Relaxed point defects in MgGeO3 (R-3)

Each is one defect in a periodic cell, named by the atoms that it adds and removes. Nearby atoms may have rearranged, and its site needn't be the most stable one. Unless it was free, the lattice is the bulk crystal's, which may come from another functional.

Mg in place of one Ge atom (Ge15Mg17O48, charge -2), relaxed in r2SCAN:
80
Lattice="-4.9427 -8.561 0 -9.8854 0 0 -4.9427 -2.8537 -9.1665" pbc="T T T"
Mg -14.826 -8.56 -8.821
Mg -9.869 -8.58 -8.796
Mg -12.381 -4.282 -8.797
Mg -7.402 -4.255 -8.797
O -8.815 -10.005 -7.996
O -11.687 -8.617 -7.956
O -6.462 -5.812 -7.956
O -14.141 -4.483 -7.995
O -11.503 -2.689 -7.956
O -6.695 -2.631 -7.996
O -13.895 -10.055 -7.931
O -16.586 -8.618 -7.932
O -13.999 -7.006 -7.931
O -9.044 -6.947 -7.945
O -11.381 -5.813 -7.945
O -9.229 -4.356 -7.946
Ge -12.374 -7.148 -7.053
Ge -7.392 -7.142 -7.054
Mg -4.941 -2.852 -7.11
Ge -9.887 -2.831 -7.053
Ge -17.352 -10.012 -6.701
Ge -12.306 -10.022 -6.699
Ge -9.886 -5.706 -6.699
Ge -14.823 -5.647 -6.699
O -15.669 -10.164 -5.807
O -13.018 -8.489 -5.808
O -8.072 -8.461 -5.797
O -15.795 -7.031 -5.808
O -10.851 -7.031 -5.802
O -13.176 -5.901 -5.797
O -8.255 -5.883 -5.802
O -10.549 -4.208 -5.801
O -8.407 -2.761 -5.797
O -10.774 -10.12 -5.733
O -5.619 -4.272 -5.732
O -13.261 -2.731 -5.734
Mg -14.828 -8.561 -4.963
Mg -9.892 -8.575 -4.945
Mg -12.366 -4.267 -4.945
Mg -7.397 -4.28 -4.944
Mg -4.942 -2.853 -4.377
Mg -12.357 -7.134 -4.267
Mg -7.411 -7.134 -4.267
Mg -9.885 -2.85 -4.266
O -6.441 -8.658 -3.366
O -14.162 -7.211 -3.365
O -9.222 -7.209 -3.366
O -11.517 -5.527 -3.366
O -8.913 -4.381 -3.366
O -3.968 -4.368 -3.36
O -6.74 -2.938 -3.359
O -4.115 -1.251 -3.36
O -9.048 -1.248 -3.365
O -11.393 -8.642 -3.341
O -6.588 -5.546 -3.339
O -11.672 -2.931 -3.34
Ge -9.884 -5.707 -2.468
Ge -4.936 -5.701 -2.469
Ge -7.409 -1.434 -2.469
Ge -2.477 -1.425 -2.469
Ge -14.828 -8.56 -2.115
Ge -9.892 -8.563 -2.123
Ge -12.354 -4.272 -2.122
Ge -7.407 -4.286 -2.122
O -13.189 -8.743 -1.231
O -8.26 -8.733 -1.237
O -10.554 -7.053 -1.227
O -5.603 -7.051 -1.23
O -13.317 -5.601 -1.237
O -8.385 -5.615 -1.226
O -10.714 -4.455 -1.226
O -5.771 -4.458 -1.221
O -8.076 -2.788 -1.237
O -3.138 -2.77 -1.222
O -10.861 -1.327 -1.23
O -5.916 -1.333 -1.221
Mg -12.362 -7.123 -0.301
Mg -7.418 -7.145 -0.301
Mg -9.872 -2.852 -0.301
Mg -4.942 -2.853 -0.326

Mg in place of one Ge atom (Ge15Mg17O48, charge -1, atomic moments summing to 0.9 μB), relaxed in r2SCAN:
80
Lattice="-4.9427 -8.561 0 -9.8854 0 0 -4.9427 -2.8537 -9.1665" pbc="T T T"
Mg -14.826 -8.56 -8.844
Mg -9.873 -8.568 -8.819
Mg -12.36 -4.282 -8.818
Mg -7.413 -4.264 -8.813
O -8.8 -9.991 -8.002
O -11.686 -8.63 -7.951
O -14.134 -4.484 -8
O -6.694 -2.645 -7.985
O -13.894 -10.053 -7.93
O -16.589 -8.614 -7.926
O -13.988 -6.991 -7.937
O -9.047 -6.948 -7.947
O -11.38 -5.814 -7.947
O -6.452 -5.809 -7.948
O -9.23 -4.358 -7.944
O -11.508 -2.684 -7.949
Ge -7.408 -7.135 -7.053
Mg -4.935 -2.834 -7.113
Ge -12.355 -7.144 -7.048
Ge -9.887 -2.839 -7.05
Ge -17.33 -10.014 -6.689
Ge -12.332 -10.023 -6.699
Ge -14.825 -5.669 -6.704
Ge -9.885 -5.705 -6.7
O -15.664 -10.163 -5.805
O -13.021 -8.483 -5.811
O -8.075 -8.47 -5.802
O -15.799 -7.029 -5.804
O -10.853 -7.033 -5.802
O -13.183 -5.893 -5.803
O -8.253 -5.887 -5.802
O -10.549 -4.208 -5.803
O -8.409 -2.763 -5.795
O -10.785 -10.132 -5.735
O -5.623 -4.277 -5.722
O -13.271 -2.735 -5.737
Mg -14.826 -8.563 -4.94
Mg -9.892 -8.574 -4.928
Mg -12.358 -4.269 -4.93
Mg -7.421 -4.278 -4.925
Mg -12.357 -7.132 -4.252
Mg -7.416 -7.137 -4.251
Mg -4.937 -2.853 -4.338
Mg -9.885 -2.85 -4.253
O -6.44 -8.659 -3.365
O -14.164 -7.21 -3.366
O -9.225 -7.211 -3.368
O -11.517 -5.524 -3.367
O -8.912 -4.381 -3.364
O -3.968 -4.372 -3.363
O -6.743 -2.937 -3.363
O -9.048 -1.246 -3.364
O -4.114 -1.25 -3.363
O -11.392 -8.644 -3.344
O -6.583 -5.542 -3.348
O -11.675 -2.929 -3.342
Ge -9.884 -5.708 -2.473
Ge -4.936 -5.701 -2.47
Ge -7.408 -1.432 -2.473
Ge -2.478 -1.424 -2.471
Ge -14.827 -8.559 -2.115
Ge -9.892 -8.564 -2.121
Ge -12.355 -4.27 -2.122
Ge -7.406 -4.286 -2.12
O -13.192 -8.746 -1.227
O -8.261 -8.735 -1.235
O -10.55 -7.053 -1.227
O -5.599 -7.052 -1.225
O -13.317 -5.6 -1.236
O -8.384 -5.613 -1.227
O -10.716 -4.458 -1.227
O -5.771 -4.459 -1.221
O -8.074 -2.787 -1.236
O -3.134 -2.77 -1.219
O -10.863 -1.321 -1.227
O -5.916 -1.332 -1.222
Mg -12.356 -7.127 -0.327
Mg -7.417 -7.146 -0.321
Mg -4.94 -2.852 -0.338
Mg -9.881 -2.848 -0.336

Ge in place of one O atom (Ge17Mg16O47, charge +2), loosely relaxed in r2SCAN:
80
Lattice="-4.9427 -8.561 0 -9.8854 0 0 -4.9427 -2.8537 -9.1665" pbc="T T T"
Mg -9.875 -8.571 -8.774
Mg -14.818 -8.546 -8.821
Mg -12.338 -4.252 -8.791
Mg -7.45 -4.288 -8.846
O -13.799 -10.078 -8.024
O -16.651 -8.532 -8.004
O -14.001 -6.951 -7.956
O -9.072 -6.897 -7.993
O -6.433 -5.754 -7.979
O -9.254 -4.335 -8.005
O -6.617 -2.674 -8.018
O -11.484 -2.614 -7.966
O -8.911 -10.137 -7.878
O -11.67 -8.634 -7.928
O -11.415 -5.792 -7.929
O -14.123 -4.344 -7.89
Ge -12.368 -7.146 -7.053
Ge -7.45 -7.016 -7.075
Ge -5.054 -2.873 -7.142
Ge -9.841 -2.81 -7.112
Ge -12.352 -9.986 -6.721
Ge -17.135 -9.77 -6.732
Ge -14.838 -5.713 -6.704
Ge -9.903 -5.665 -6.744
O -15.398 -10.021 -5.921
O -8.123 -8.28 -5.863
O -8.286 -5.793 -5.852
O -8.328 -2.787 -5.868
O -10.669 -10.217 -5.825
O -12.957 -8.511 -5.784
O -15.836 -6.99 -5.82
O -10.887 -6.946 -5.766
O -13.263 -6.007 -5.783
O -5.631 -4.199 -5.831
O -10.55 -4.139 -5.837
Mg -9.897 -8.541 -4.969
Ge -12.891 -2.478 -5
Mg -14.793 -8.465 -4.93
Mg -12.143 -4.773 -4.902
Mg -7.461 -4.301 -4.942
Mg -7.439 -7.118 -4.263
Mg -9.778 -2.8 -4.326
Mg -12.372 -7.297 -4.185
Mg -5.153 -3.118 -4.131
O -3.934 -1.448 -3.674
O -11.653 -2.864 -3.544
O -11.321 -8.744 -3.356
O -6.448 -8.653 -3.375
O -6.59 -5.52 -3.366
O -8.95 -4.402 -3.378
O -6.864 -2.956 -3.355
O -9.033 -1.228 -3.354
O -9.249 -7.259 -3.335
O -14.171 -7.232 -3.333
O -11.561 -5.639 -3.283
O -3.973 -4.479 -3.284
Ge -9.89 -5.701 -2.464
Ge -2.44 -1.413 -2.462
Ge -4.991 -5.761 -2.414
Ge -7.437 -1.455 -2.431
Ge -14.824 -8.574 -2.121
Ge -12.421 -4.38 -2.05
Ge -7.451 -4.294 -2.102
Ge -9.977 -8.481 -2.043
O -8.308 -8.783 -1.314
O -10.747 -4.422 -1.274
O -3.132 -2.786 -1.31
O -13.187 -8.754 -1.21
O -5.628 -7.092 -1.206
O -10.587 -7.017 -1.177
O -8.419 -5.616 -1.227
O -5.816 -4.477 -1.216
O -8.084 -2.782 -1.195
O -5.892 -1.353 -1.249
O -10.872 -1.336 -1.236
O -13.374 -5.652 -1.135
Mg -7.433 -7.136 -0.368
Mg -4.956 -2.879 -0.36
Mg -12.39 -7.158 -0.302
Mg -9.889 -2.857 -0.343

Ge in place of one O atom (Ge17Mg16O47, charge +4), loosely relaxed in r2SCAN:
80
Lattice="-4.9427 -8.561 0 -9.8854 0 0 -4.9427 -2.8537 -9.1665" pbc="T T T"
Mg -14.793 -8.531 -8.837
Mg -9.902 -8.535 -8.821
Mg -12.335 -4.294 -8.824
Mg -7.474 -4.292 -8.707
O -16.663 -8.536 -8.054
O -6.663 -2.667 -7.97
O -11.502 -2.65 -7.967
O -13.881 -10.064 -7.912
O -8.943 -10.147 -7.94
O -11.689 -8.648 -7.924
O -13.986 -6.934 -7.931
O -9.044 -6.942 -7.931
O -11.384 -5.804 -7.934
O -6.403 -5.738 -7.927
O -9.26 -4.357 -7.931
O -14.113 -4.312 -7.886
Ge -12.347 -7.13 -7.051
Ge -7.406 -7.032 -7.071
Ge -5.09 -2.876 -7.149
Ge -17.262 -9.878 -7
Ge -9.862 -2.856 -7.042
Ge -12.381 -9.959 -6.686
Ge -14.794 -5.712 -6.682
Ge -9.906 -5.69 -6.693
O -10.659 -10.215 -5.827
O -15.661 -10.046 -5.826
O -12.974 -8.477 -5.772
O -8.103 -8.518 -5.835
O -15.83 -7.018 -5.815
O -10.876 -6.983 -5.782
O -13.205 -5.923 -5.772
O -8.26 -5.873 -5.808
O -5.509 -4.155 -5.784
O -10.564 -4.146 -5.791
O -8.381 -2.747 -5.797
Mg -9.973 -8.52 -4.968
Mg -14.768 -8.486 -4.939
Mg -7.405 -4.295 -4.935
Mg -12.268 -4.501 -4.85
Ge -12.446 -1.672 -4.709
Mg -12.362 -7.189 -4.216
Mg -7.441 -7.073 -4.245
Mg -5.082 -2.952 -4.151
Mg -9.741 -2.883 -4.204
O -6.673 -8.876 -3.58
O -11.351 -8.708 -3.368
O -9.228 -7.272 -3.358
O -14.213 -7.246 -3.36
O -6.566 -5.512 -3.387
O -8.902 -4.436 -3.369
O -3.923 -4.386 -3.352
O -6.832 -2.952 -3.373
O -11.643 -2.85 -3.397
O -4.005 -1.402 -3.425
O -11.532 -5.568 -3.318
O -9.066 -1.217 -3.332
Ge -9.869 -5.721 -2.468
Ge -4.975 -5.717 -2.473
Ge -7.402 -1.459 -2.457
Ge -2.458 -1.429 -2.199
Ge -14.72 -8.556 -2.058
Ge -9.923 -8.528 -2.094
Ge -12.378 -4.358 -2.058
Ge -7.431 -4.295 -2.099
O -5.649 -7.104 -1.268
O -10.724 -4.439 -1.252
O -5.876 -1.352 -1.257
O -13.13 -8.753 -1.201
O -8.298 -8.752 -1.188
O -10.53 -7.039 -1.214
O -13.38 -5.647 -1.212
O -8.394 -5.616 -1.218
O -5.783 -4.476 -1.234
O -8.074 -2.775 -1.214
O -3.099 -2.821 -1.167
O -10.818 -1.273 -1.187
Mg -12.329 -7.13 -0.488
Mg -7.435 -7.12 -0.332
Mg -9.871 -2.865 -0.33
Mg -4.966 -2.878 -0.325

Ge in place of one O atom (Ge17Mg16O47, charge +6), loosely relaxed in r2SCAN:
80
Lattice="-4.9427 -8.561 0 -9.8854 0 0 -4.9427 -2.8537 -9.1665" pbc="T T T"
Mg -14.759 -8.513 -8.852
Mg -9.925 -8.564 -8.819
Mg -12.34 -4.326 -8.837
Mg -7.461 -4.266 -8.711
O -16.637 -8.432 -8.085
O -8.917 -10.174 -7.95
O -11.481 -2.659 -7.985
O -6.674 -2.658 -7.983
O -13.921 -10.07 -7.892
O -11.71 -8.66 -7.931
O -9.034 -7 -7.886
O -13.985 -6.924 -7.917
O -11.374 -5.825 -7.929
O -6.363 -5.661 -7.938
O -9.234 -4.426 -7.949
O -14.086 -4.302 -7.866
Ge -17.206 -9.81 -7.153
Ge -5.107 -2.883 -7.163
Ge -7.365 -6.918 -7.14
Ge -9.829 -2.937 -7.102
Ge -12.344 -7.142 -7.049
Ge -12.388 -9.962 -6.693
Ge -14.756 -5.696 -6.669
Ge -9.917 -5.732 -6.681
O -10.673 -10.244 -5.835
O -15.861 -10.026 -5.81
O -8.177 -8.854 -5.775
O -12.959 -8.487 -5.771
O -15.87 -7.026 -5.834
O -10.874 -7.005 -5.764
O -8.254 -5.905 -5.804
O -10.568 -4.149 -5.822
O -5.47 -4.15 -5.768
O -8.421 -2.744 -5.816
O -13.19 -5.932 -5.75
Mg -14.711 -8.413 -4.956
Mg -7.387 -4.261 -4.96
Mg -10.036 -8.575 -4.939
Mg -12.23 -4.524 -4.802
Ge -17.175 -9.833 -4.548
Mg -12.346 -7.186 -4.206
Mg -7.475 -6.927 -4.184
Mg -9.72 -2.921 -4.209
Mg -5.078 -2.99 -4.088
O -11.674 -2.735 -3.595
O -3.905 -1.438 -3.509
O -6.606 -8.63 -3.411
O -6.522 -5.451 -3.4
O -8.88 -4.475 -3.402
O -6.855 -2.936 -3.39
O -9.113 -1.215 -3.377
O -11.36 -8.713 -3.348
O -9.243 -7.302 -3.341
O -14.18 -7.229 -3.35
O -11.521 -5.572 -3.291
O -3.88 -4.393 -3.315
Ge -9.853 -5.718 -2.469
Ge -4.971 -5.728 -2.461
Ge -7.446 -1.464 -2.474
Ge -14.784 -8.563 -2.1
Ge -7.417 -4.29 -2.103
Ge -2.525 -1.505 -2.122
Ge -9.972 -8.502 -2.05
Ge -12.391 -4.447 -1.99
O -5.651 -7.106 -1.262
O -10.71 -4.402 -1.281
O -5.89 -1.362 -1.264
O -13.194 -8.811 -1.222
O -8.344 -8.788 -1.171
O -10.546 -7.012 -1.188
O -13.397 -5.691 -1.168
O -8.388 -5.624 -1.233
O -5.777 -4.483 -1.23
O -8.081 -2.791 -1.228
O -10.858 -1.305 -1.202
O -3.113 -2.897 -1.143
Mg -12.369 -7.211 -0.591
Mg -7.433 -7.126 -0.353
Mg -4.993 -2.897 -0.318
Mg -9.857 -2.847 -0.333

Ge in place of one O atom (Ge17Mg16O47, charge -2), loosely relaxed in r2SCAN:
80
Lattice="-4.9427 -8.561 0 -9.8854 0 0 -4.9427 -2.8537 -9.1665" pbc="T T T"
Mg -14.801 -8.572 -8.808
Mg -9.888 -8.495 -8.842
Mg -7.378 -4.228 -8.803
Mg -12.373 -4.213 -8.713
O -8.895 -9.973 -8.147
O -11.338 -2.6 -8.123
O -13.764 -10.067 -7.976
O -16.598 -8.547 -7.967
O -9.053 -6.907 -7.963
O -6.46 -5.787 -7.978
O -14.232 -4.457 -8.049
O -9.193 -4.343 -7.979
O -11.665 -8.59 -7.938
O -14 -6.978 -7.947
O -11.394 -5.773 -7.897
O -6.523 -2.626 -7.944
Ge -9.835 -2.813 -7.086
Ge -4.848 -2.776 -7.119
Ge -12.383 -7.138 -7.044
Ge -7.4 -7.053 -7.049
Ge -17.209 -9.838 -6.762
Ge -12.335 -9.976 -6.669
Ge -9.841 -5.693 -6.722
Ge -14.846 -5.648 -6.685
O -15.431 -10.065 -5.882
O -13.024 -8.475 -5.795
O -8.084 -8.286 -5.835
O -15.795 -7.015 -5.812
O -10.862 -6.964 -5.753
O -13.244 -6.012 -5.775
O -8.234 -5.821 -5.818
O -10.376 -4.196 -5.795
O -8.339 -2.769 -5.83
O -10.831 -10.065 -5.709
O -5.724 -4.299 -5.748
Ge -13.115 -2.847 -5.547
Mg -12.022 -4.758 -4.963
Mg -9.825 -8.592 -4.913
Mg -14.82 -8.5 -4.93
Mg -7.462 -4.275 -4.904
Mg -7.416 -7.109 -4.26
Mg -9.88 -2.792 -4.286
Mg -12.384 -7.275 -4.211
Mg -5.096 -2.873 -4.156
O -6.458 -8.666 -3.365
O -11.393 -8.671 -3.292
O -14.184 -7.218 -3.344
O -9.212 -7.203 -3.339
O -11.545 -5.626 -3.3
O -6.612 -5.524 -3.318
O -8.949 -4.376 -3.337
O -4.013 -4.393 -3.266
O -6.832 -2.935 -3.319
O -9.047 -1.227 -3.339
O -11.566 -2.939 -3.202
O -4.157 -1.226 -3.239
Ge -9.887 -5.718 -2.441
Ge -4.963 -5.707 -2.439
Ge -7.438 -1.422 -2.401
Ge -2.478 -1.434 -2.445
Ge -14.847 -8.556 -2.104
Ge -9.887 -8.561 -2.05
Ge -12.377 -4.267 -2.099
Ge -7.444 -4.277 -2.082
O -13.21 -8.73 -1.204
O -8.228 -8.716 -1.175
O -10.533 -7.045 -1.202
O -5.636 -7.04 -1.238
O -13.334 -5.593 -1.197
O -8.388 -5.611 -1.196
O -10.733 -4.496 -1.196
O -5.808 -4.433 -1.185
O -8.104 -2.78 -1.191
O -3.143 -2.763 -1.188
O -10.865 -1.295 -1.195
O -5.948 -1.34 -1.176
Mg -12.359 -7.111 -0.352
Mg -7.388 -7.116 -0.301
Mg -9.91 -2.874 -0.335
Mg -4.947 -2.819 -0.32

Ge in place of one O atom (Ge17Mg16O47, charge -4), loosely relaxed in r2SCAN:
80
Lattice="-4.9427 -8.561 0 -9.8854 0 0 -4.9427 -2.8537 -9.1665" pbc="T T T"
Mg -7.403 -4.269 -9.086
Mg -9.906 -8.505 -8.88
Mg -14.796 -8.564 -8.838
Mg -12.362 -4.234 -8.767
O -8.913 -9.975 -8.155
O -11.357 -2.617 -8.105
O -13.789 -10.051 -7.955
O -11.681 -8.593 -7.954
O -16.591 -8.547 -7.961
O -6.455 -5.755 -7.987
O -14.181 -4.441 -8.003
O -9.178 -4.366 -7.993
O -6.549 -2.647 -7.964
O -13.991 -6.97 -7.948
O -9.061 -6.942 -7.948
O -11.391 -5.783 -7.926
Ge -4.874 -2.742 -7.159
Ge -12.373 -7.127 -7.051
Ge -7.392 -7.028 -7.068
Ge -9.834 -2.845 -7.107
Ge -12.355 -9.972 -6.698
Ge -17.171 -9.814 -6.739
Ge -9.85 -5.707 -6.746
Ge -14.822 -5.627 -6.686
O -15.435 -10.073 -5.876
O -15.769 -6.995 -5.858
O -13.042 -8.465 -5.815
O -8.068 -8.279 -5.829
O -10.844 -7.005 -5.793
O -13.193 -5.967 -5.78
O -8.234 -5.814 -5.829
O -10.403 -4.219 -5.829
O -8.345 -2.783 -5.844
O -10.851 -10.052 -5.742
O -5.713 -4.298 -5.726
Ge -13.118 -2.832 -5.556
Mg -9.869 -8.587 -4.887
Mg -14.816 -8.473 -4.904
Mg -7.457 -4.279 -4.913
Mg -11.998 -4.699 -4.776
Mg -7.427 -7.052 -4.271
Mg -9.823 -2.845 -4.287
Mg -12.391 -7.268 -4.246
Mg -5.154 -2.923 -4.152
O -6.307 -8.39 -3.473
O -8.91 -4.446 -3.36
O -9.078 -1.254 -3.358
O -14.09 -7.188 -3.31
O -9.209 -7.231 -3.347
O -11.544 -5.814 -3.256
O -6.581 -5.501 -3.331
O -3.996 -4.404 -3.273
O -11.399 -3.397 -3.335
O -6.884 -2.937 -3.331
O -4.542 -1.24 -3.307
O -11.528 -8.611 -3.231
Ge -2.595 -1.555 -3.108
Ge -4.933 -5.73 -2.453
Ge -9.899 -5.76 -2.447
Ge -7.485 -1.411 -2.404
Ge -14.923 -8.58 -2.112
Ge -7.444 -4.297 -2.09
Ge -9.924 -8.593 -2.013
Ge -12.352 -4.291 -2.047
O -13.247 -8.749 -1.188
O -10.552 -7.056 -1.175
O -5.644 -7.015 -1.233
O -13.33 -5.63 -1.184
O -8.376 -5.638 -1.206
O -10.695 -4.54 -1.157
O -5.81 -4.432 -1.195
O -8.132 -2.812 -1.207
O -8.369 -8.677 -1.119
O -3.157 -2.901 -1.143
O -6.012 -1.367 -1.145
O -10.769 -1.278 -1.133
Mg -12.38 -7.15 -0.37
Mg -4.933 -2.832 -0.357
Mg -7.422 -7.169 -0.345
Mg -9.919 -2.843 -0.342

Ge in place of one O atom (Ge17Mg16O47, charge +3, atomic moments summing to 0.8 μB), loosely relaxed in r2SCAN:
80
Lattice="-4.9427 -8.561 0 -9.8854 0 0 -4.9427 -2.8537 -9.1665" pbc="T T T"
Mg -9.899 -8.552 -8.813
Mg -14.81 -8.534 -8.84
Mg -12.344 -4.27 -8.812
Mg -7.465 -4.295 -8.816
O -13.852 -10.07 -7.971
O -16.652 -8.521 -8.05
O -14.003 -6.94 -7.962
O -9.064 -6.913 -7.983
O -6.43 -5.741 -7.957
O -9.263 -4.344 -7.986
O -6.653 -2.672 -8.008
O -11.513 -2.62 -7.963
O -8.92 -10.131 -7.903
O -11.685 -8.645 -7.927
O -11.411 -5.802 -7.934
O -14.117 -4.324 -7.886
Ge -5.084 -2.871 -7.17
Ge -12.374 -7.149 -7.061
Ge -7.436 -7.028 -7.076
Ge -9.865 -2.836 -7.087
Ge -17.207 -9.79 -6.876
Ge -12.373 -9.981 -6.71
Ge -14.83 -5.716 -6.704
Ge -9.904 -5.69 -6.741
O -15.572 -10.09 -5.852
O -8.105 -8.373 -5.877
O -10.657 -10.224 -5.834
O -12.99 -8.514 -5.785
O -15.838 -7.004 -5.826
O -10.894 -6.965 -5.772
O -13.26 -6.004 -5.791
O -8.283 -5.843 -5.835
O -10.543 -4.161 -5.824
O -5.567 -4.171 -5.815
O -8.358 -2.776 -5.844
Mg -9.902 -8.538 -4.975
Mg -7.442 -4.315 -4.952
Mg -14.822 -8.496 -4.927
Mg -12.135 -4.792 -4.908
Ge -12.731 -2.395 -4.894
Mg -9.736 -2.835 -4.274
Mg -12.38 -7.305 -4.192
Mg -7.432 -7.119 -4.249
Mg -5.159 -3.053 -4.13
O -3.894 -1.462 -3.66
O -11.596 -2.85 -3.466
O -11.314 -8.755 -3.368
O -6.458 -8.653 -3.353
O -6.576 -5.51 -3.384
O -8.933 -4.428 -3.383
O -6.878 -2.952 -3.371
O -9.044 -1.215 -3.358
O -9.241 -7.279 -3.339
O -14.175 -7.219 -3.345
O -11.552 -5.642 -3.284
O -3.939 -4.43 -3.333
Ge -9.881 -5.713 -2.468
Ge -4.979 -5.735 -2.447
Ge -7.443 -1.455 -2.442
Ge -2.424 -1.389 -2.386
Ge -14.822 -8.549 -2.117
Ge -12.4 -4.362 -2.06
Ge -7.446 -4.295 -2.108
Ge -9.978 -8.484 -2.043
O -8.32 -8.775 -1.281
O -10.735 -4.423 -1.277
O -3.12 -2.78 -1.285
O -5.894 -1.352 -1.254
O -13.182 -8.749 -1.224
O -5.624 -7.068 -1.21
O -10.578 -7.019 -1.182
O -13.379 -5.627 -1.172
O -8.41 -5.62 -1.229
O -5.802 -4.459 -1.241
O -8.087 -2.78 -1.206
O -10.859 -1.304 -1.195
Mg -12.389 -7.144 -0.394
Mg -7.439 -7.134 -0.362
Mg -4.954 -2.873 -0.36
Mg -9.889 -2.853 -0.345

Ge in place of one O atom (Ge17Mg16O47, charge +1, atomic moments summing to 0.8 μB), loosely relaxed in r2SCAN:
80
Lattice="-4.9427 -8.561 0 -9.8854 0 0 -4.9427 -2.8537 -9.1665" pbc="T T T"
Mg -14.802 -8.536 -8.814
Mg -9.895 -8.537 -8.807
Mg -12.358 -4.252 -8.789
Mg -7.426 -4.263 -8.84
O -13.802 -10.086 -8.024
O -8.918 -10.059 -7.988
O -16.629 -8.509 -8.014
O -9.067 -6.894 -7.984
O -6.436 -5.745 -7.974
O -9.241 -4.328 -7.999
O -6.58 -2.655 -7.98
O -11.479 -2.621 -7.996
O -11.689 -8.613 -7.939
O -14.002 -6.933 -7.945
O -11.408 -5.784 -7.931
O -14.142 -4.335 -7.893
Ge -7.433 -7.008 -7.071
Ge -9.854 -2.81 -7.1
Ge -4.983 -2.807 -7.068
Ge -12.374 -7.13 -7.049
Ge -17.165 -9.755 -6.789
Ge -12.363 -9.978 -6.718
Ge -14.838 -5.675 -6.685
Ge -9.897 -5.671 -6.742
O -15.436 -10.029 -5.919
O -8.104 -8.278 -5.862
O -8.355 -2.771 -5.853
O -10.754 -10.148 -5.791
O -12.994 -8.488 -5.797
O -15.822 -6.987 -5.818
O -10.88 -6.96 -5.771
O -13.239 -5.967 -5.779
O -8.284 -5.803 -5.842
O -10.525 -4.16 -5.831
O -5.691 -4.222 -5.799
Ge -13.018 -2.589 -5.256
Mg -9.875 -8.547 -4.963
Mg -14.809 -8.48 -4.937
Mg -7.49 -4.293 -4.935
Mg -12.106 -4.742 -4.842
Mg -7.424 -7.127 -4.258
Mg -9.829 -2.81 -4.302
Mg -12.372 -7.301 -4.201
Mg -5.17 -3.113 -4.135
O -3.886 -1.518 -3.759
O -11.315 -8.748 -3.351
O -6.442 -8.691 -3.393
O -6.59 -5.526 -3.355
O -8.951 -4.415 -3.364
O -9.036 -1.235 -3.358
O -9.239 -7.272 -3.335
O -14.172 -7.237 -3.343
O -11.548 -5.681 -3.263
O -3.969 -4.464 -3.299
O -11.58 -2.999 -3.319
O -6.873 -2.961 -3.347
Ge -2.437 -1.477 -2.501
Ge -9.887 -5.717 -2.444
Ge -4.966 -5.748 -2.429
Ge -7.444 -1.457 -2.432
Ge -14.838 -8.576 -2.123
Ge -12.378 -4.326 -2.068
Ge -7.447 -4.303 -2.094
Ge -9.972 -8.49 -2.036
O -8.298 -8.798 -1.348
O -3.151 -2.777 -1.267
O -5.895 -1.363 -1.253
O -13.187 -8.753 -1.223
O -5.631 -7.08 -1.229
O -10.574 -7.037 -1.162
O -13.361 -5.619 -1.165
O -8.402 -5.633 -1.219
O -10.726 -4.468 -1.216
O -5.808 -4.464 -1.216
O -8.091 -2.786 -1.191
O -10.876 -1.32 -1.22
Mg -7.419 -7.154 -0.361
Mg -12.403 -7.136 -0.333
Mg -9.899 -2.851 -0.328
Mg -4.947 -2.866 -0.347

Ge in place of one O atom (Ge17Mg16O47, charge +5, atomic moments summing to 0.7 μB), loosely relaxed in r2SCAN:
80
Lattice="-4.9427 -8.561 0 -9.8854 0 0 -4.9427 -2.8537 -9.1665" pbc="T T T"
Mg -14.781 -8.525 -8.843
Mg -9.918 -8.548 -8.826
Mg -12.338 -4.31 -8.831
Mg -7.464 -4.285 -8.715
O -16.658 -8.501 -8.063
O -11.486 -2.662 -7.977
O -6.674 -2.665 -7.972
O -8.94 -10.159 -7.944
O -13.908 -10.069 -7.894
O -11.703 -8.657 -7.926
O -9.036 -6.979 -7.907
O -13.987 -6.931 -7.926
O -11.377 -5.817 -7.934
O -6.384 -5.709 -7.936
O -9.242 -4.398 -7.94
O -14.103 -4.309 -7.877
Ge -5.101 -2.884 -7.152
Ge -17.245 -9.867 -7.076
Ge -12.347 -7.136 -7.05
Ge -7.38 -6.984 -7.106
Ge -9.843 -2.907 -7.071
Ge -12.387 -9.961 -6.686
Ge -14.777 -5.706 -6.677
Ge -9.911 -5.718 -6.688
O -10.664 -10.23 -5.829
O -15.764 -10.029 -5.801
O -8.117 -8.665 -5.774
O -12.973 -8.482 -5.77
O -15.847 -7.026 -5.826
O -10.877 -6.998 -5.775
O -13.198 -5.925 -5.764
O -8.257 -5.905 -5.804
O -10.561 -4.15 -5.807
O -5.503 -4.159 -5.779
O -8.406 -2.746 -5.801
Mg -14.746 -8.456 -4.936
Mg -10.005 -8.546 -4.949
Mg -7.403 -4.289 -4.942
Mg -12.256 -4.497 -4.836
Ge -12.351 -1.475 -4.651
Mg -12.357 -7.183 -4.213
Mg -7.452 -7.019 -4.214
Mg -9.729 -2.899 -4.197
Mg -5.081 -2.966 -4.132
O -6.641 -8.776 -3.492
O -11.652 -2.793 -3.479
O -3.957 -1.419 -3.481
O -11.354 -8.707 -3.359
O -14.2 -7.237 -3.355
O -6.551 -5.491 -3.391
O -8.892 -4.452 -3.383
O -6.841 -2.947 -3.381
O -9.236 -7.283 -3.348
O -11.529 -5.562 -3.312
O -3.908 -4.385 -3.343
O -9.082 -1.214 -3.348
Ge -9.865 -5.715 -2.469
Ge -4.973 -5.718 -2.471
Ge -7.417 -1.46 -2.465
Ge -2.472 -1.445 -2.169
Ge -14.743 -8.557 -2.072
Ge -9.946 -8.509 -2.071
Ge -7.425 -4.293 -2.1
Ge -12.386 -4.385 -2.04
O -5.648 -7.103 -1.264
O -10.721 -4.419 -1.267
O -5.876 -1.358 -1.266
O -13.15 -8.773 -1.209
O -8.319 -8.763 -1.184
O -10.538 -7.022 -1.201
O -13.388 -5.654 -1.199
O -8.394 -5.617 -1.222
O -5.781 -4.478 -1.233
O -8.075 -2.779 -1.219
O -3.101 -2.842 -1.167
O -10.828 -1.282 -1.183
Mg -12.347 -7.151 -0.543
Mg -7.435 -7.121 -0.34
Mg -9.862 -2.858 -0.332
Mg -4.972 -2.887 -0.327
